Relaxed crystal structures

Rb2W2O7 (P21/c), relaxed in r2SCAN+U:
{"group": "P2_1/c", "cell": {"a": 3.939, "b": 14.263, "c": 6.068, "beta": 90.4}, "sites": [["Rb", "4e", 0.4882, 0.1724, 0.1715], ["W", "4e", 0.0539, 0.562, 0.7835], ["O", "2a", 0, 0, 0], ["O", "4e", 0.0055, 0.5778, 0.0866], ["O", "4e", 0.005, 0.6792, 0.6949], ["O", "4e", 0.4909, 0.0527, 0.7239]]}

NaGaW2O8 (P2/c), relaxed in r2SCAN+U:
{"group": "P2/c", "cell": {"a": 9.829, "b": 5.722, "c": 4.934, "beta": 90.4}, "sites": [["Na", "2e", 0, 0.1934, 0.25], ["Ga", "2f", 0.5, 0.1643, 0.25], ["W", "4g", 0.2648, 0.3154, 0.7398], ["O", "4g", 0.1464, 0.1189, 0.6179], ["O", "4g", 0.1717, 0.4119, 0.048], ["O", "4g", 0.3768, 0.375, 0.423], ["O", "4g", 0.3927, 0.12, 0.9117]]}

NaGaW2O8 (C2/c), relaxed in r2SCAN+U:
{"group": "C2/c", "cell": {"a": 9.466, "b": 11.497, "c": 4.975, "beta": 91.46}, "sites": [["Ga", "4e", 0, 0.3317, 0.25], ["Na", "4e", 0, 0.8529, 0.25], ["W", "8f", 0.2569, 0.092, 0.2346], ["O", "8f", 0.3678, 0.0631, 0.9161], ["O", "8f", 0.3861, 0.1778, 0.4168], ["O", "8f", 0.3449, 0.5388, 0.9743], ["O", "8f", 0.3698, 0.6982, 0.3721]]}

W3TeO12 (P1), relaxed in r2SCAN+U:
{"group": "P1", "cell": {"a": 5.143, "b": 5.309, "c": 7.389, "alpha": 87.6, "beta": 90, "gamma": 90}, "sites": [["W", "1a", 0, 0, 0], ["W", "1a", 0.0046, 0.0438, 0.5], ["W", "1a", 0.4935, 0.5004, 0.0231], ["Te", "1a", 0.4985, 0.543, 0.5229], ["O", "1a", 0.0896, 0.0431, 0.2661], ["O", "1a", 0.2002, 0.331, 0.9773], ["O", "1a", 0.2062, 0.7514, 0.5685], ["O", "1a", 0.2904, 0.2491, 0.5677], ["O", "1a", 0.2994, 0.8312, 0.9747], ["O", "1a", 0.4071, 0.5421, 0.2709], ["O", "1a", 0.5938, 0.5377, 0.7725], ["O", "1a", 0.705, 0.2369, 0.0656], ["O", "1a", 0.708, 0.8334, 0.4725], ["O", "1a", 0.7904, 0.3333, 0.4733], ["O", "1a", 0.7966, 0.7367, 0.0644], ["O", "1a", 0.9078, 0.0363, 0.7672]]}
